Relaxed crystal structures

V3As2O9 (P4bm), relaxed in r2SCAN+U+rVV10:
{"group": "P4bm", "cell": {"a": 9.047, "c": 4.182}, "sites": [["V", "2a", 0, 0, 0], ["V", "4c", 0.1136, 0.6136, 0.0611], ["As", "4c", 0.298, 0.798, 0.6941], ["O", "2a", 0, 0, 0.3843], ["O", "4c", 0.1182, 0.6182, 0.4485], ["O", "4c", 0.4031, 0.9031, 0.9774], ["O", "8d", 0.1244, 0.8207, 0.9098]]}

PbVO3 (P4mm), relaxed in r2SCAN+U+rVV10:
{"group": "P4mm", "cell": {"a": 3.794, "c": 4.591}, "sites": [["Pb", "1a", 0, 0, 0], ["V", "1b", 0.5, 0.5, 0.5575], ["O", "1b", 0.5, 0.5, 0.1978], ["O", "2c", 0.5, 0, 0.6796]]}

FeVO3 (R-3), relaxed in r2SCAN+U+rVV10:
{"group": "R-3", "cell": {"a": 5.034, "c": 13.752}, "sites": [["Fe", "6c", 0, 0, 0.358], ["V", "6c", 0, 0, 0.1512], ["O", "18f", 0.3072, 0.0048, 0.249]]}

Fe2V3O8 (Cmc21), relaxed in r2SCAN+U+rVV10:
{"group": "Cmc2_1", "cell": {"a": 5.959, "b": 10.019, "c": 9.21}, "sites": [["Fe", "4a", 0, 0.1655, 0], ["Fe", "4a", 0, 0.1683, 0.3939], ["V", "4a", 0, 0.3377, 0.7253], ["V", "8b", 0.2439, 0.4211, 0.2163], ["O", "4a", 0, 0.0194, 0.8466], ["O", "4a", 0, 0.1686, 0.6126], ["O", "4a", 0, 0.3266, 0.1254], ["O", "4a", 0, 0.4935, 0.3289], ["O", "8b", 0.22, 0.2372, 0.8491], ["O", "8b", 0.2435, 0.0744, 0.1157]]}

Fe3VO6 (Pna21), relaxed in r2SCAN+U+rVV10:
{"group": "Pna2_1", "cell": {"a": 5.141, "b": 8.716, "c": 9.451}, "sites": [["Fe", "4a", 0.1912, 0.1556, 0.5807], ["Fe", "4a", 0.6785, 0.0318, 0.7964], ["Fe", "4a", 0.1878, 0.1489, -0.0001], ["V", "4a", 0.8142, 0.1593, 0.3062], ["O", "4a", 0.9745, 0.3246, 0.426], ["O", "4a", 0.5161, 0.4869, 0.4279], ["O", "4a", 0.6559, 0.9982, 0.201], ["O", "4a", 0.1599, 0.1639, 0.1979], ["O", "4a", 0.8467, 0.1661, 0.6703], ["O", "4a", 0.5311, 0.1681, 0.9356]]}

VO (Pmmn), relaxed in r2SCAN+U+rVV10:
{"group": "Pmmn", "origin": 2, "cell": {"a": 3.143, "b": 4.283, "c": 2.944}, "sites": [["V", "2a", 0.25, 0.25, 0.2134], ["O", "2b", 0.25, 0.75, 0.2834]]}

VO (Cmcm), relaxed in r2SCAN+U+rVV10:
{"group": "Cmcm", "cell": {"a": 3.1, "b": 4.959, "c": 10.316}, "sites": [["V", "8f", 0, 0.3484, 0.1242], ["O", "4a", 0, 0, 0], ["O", "4c", 0, 0.6945, 0.25]]}

VO (P63/mmc), relaxed in r2SCAN+U+rVV10:
{"group": "P6_3/mmc", "cell": {"a": 2.944, "c": 5.263}, "sites": [["V", "2a", 0, 0, 0], ["O", "2c", "1/3", "2/3", 0.25]]}

VO (R3m), relaxed in r2SCAN+U+rVV10:
{"group": "R3m", "cell": {"a": 2.979, "c": 54.721}, "sites": [["V", "3a", 0, 0, 0.3574], ["V", "3a", 0, 0, 0.0711], ["V", "3a", 0, 0, 0.7849], ["V", "3a", 0, 0, 0.8323], ["V", "3a", 0, 0, 0.2127], ["V", "3a", 0, 0, 0.2603], ["V", "3a", 0, 0, 0.3078], ["O", "3a", 0, 0, -0.0007], ["O", "3a", 0, 0, 0.7143], ["O", "3a", 0, 0, 0.428], ["O", "3a", 0, 0, 0.1419], ["O", "3a", 0, 0, 0.5225], ["O", "3a", 0, 0, 0.9031], ["O", "3a", 0, 0, 0.6175]]}

VO (Cmc21), relaxed in r2SCAN+U+rVV10:
{"group": "Cmc2_1", "cell": {"a": 3.071, "b": 4.964, "c": 41.737}, "sites": [["V", "4a", 0, 0.0335, 0], ["V", "4a", 0, 0.0329, 0.0622], ["V", "4a", 0, 0.0331, 0.1272], ["V", "4a", 0, 0.0345, 0.1895], ["V", "4a", 0, 0.3395, 0.2512], ["V", "4a", 0, 0.3558, 0.8129], ["V", "4a", 0, 0.3563, 0.8755], ["V", "4a", 0, 0.3576, 0.9379], ["O", "4a", 0, 0.008, 0.7821], ["O", "4a", 0, 0.0114, 0.9068], ["O", "4a", 0, 0.2991, 0.3442], ["O", "4a", 0, 0.3044, 0.469], ["O", "4a", 0, 0.306, 0.5947], ["O", "4a", 0, 0.3131, 0.7203], ["O", "4a", 0, 0.3799, 0.0311], ["O", "4a", 0, 0.3798, 0.1583]]}

VO (P3m1), relaxed in r2SCAN+U+rVV10:
{"group": "P3m1", "cell": {"a": 3.084, "c": 22.208}, "sites": [["V", "1b", "1/3", "2/3", 0.055], ["V", "1a", 0, 0, 0.1608], ["V", "1a", 0, 0, 0.2747], ["V", "1a", 0, 0, 0.3888], ["V", "1c", "2/3", "1/3", 0.4936], ["V", "1c", "2/3", "1/3", 0.6076], ["V", "1c", "2/3", "1/3", 0.7214], ["V", "1c", "2/3", "1/3", 0.8353], ["V", "1c", "2/3", "1/3", 0.9492], ["O", "1a", 0, 0, 0.0019], ["O", "1c", "2/3", "1/3", 0.1081], ["O", "1b", "1/3", "2/3", 0.218], ["O", "1c", "2/3", "1/3", 0.3315], ["O", "1b", "1/3", "2/3", 0.4412], ["O", "1a", 0, 0, 0.5508], ["O", "1b", "1/3", "2/3", 0.6645], ["O", "1a", 0, 0, 0.7783], ["O", "1b", "1/3", "2/3", 0.892]]}

VO (Cmc21), relaxed in r2SCAN+U+rVV10:
{"group": "Cmc2_1", "cell": {"a": 3.073, "b": 5.029, "c": 30.956}, "sites": [["V", "4a", 0, 0.0206, 0], ["V", "4a", 0, 0.0214, 0.0837], ["V", "4a", 0, 0.3271, 0.1663], ["V", "4a", 0, 0.3455, 0.7493], ["V", "4a", 0, 0.3466, 0.8331], ["V", "4a", 0, 0.3479, 0.917], ["O", "4a", 0, 0.0035, 0.8751], ["O", "4a", 0, 0.0092, 0.7078], ["O", "4a", 0, 0.3103, 0.2911], ["O", "4a", 0, 0.3158, 0.4585], ["O", "4a", 0, 0.325, 0.625], ["O", "4a", 0, 0.3649, 0.0418]]}

VO (Pmmn), relaxed in HSE06+D3:
{"group": "Pmmn", "origin": 2, "cell": {"a": 3.109, "b": 4.211, "c": 2.887}, "sites": [["V", "2a", 0.25, 0.25, 0.2088], ["O", "2b", 0.25, 0.75, 0.2875]]}
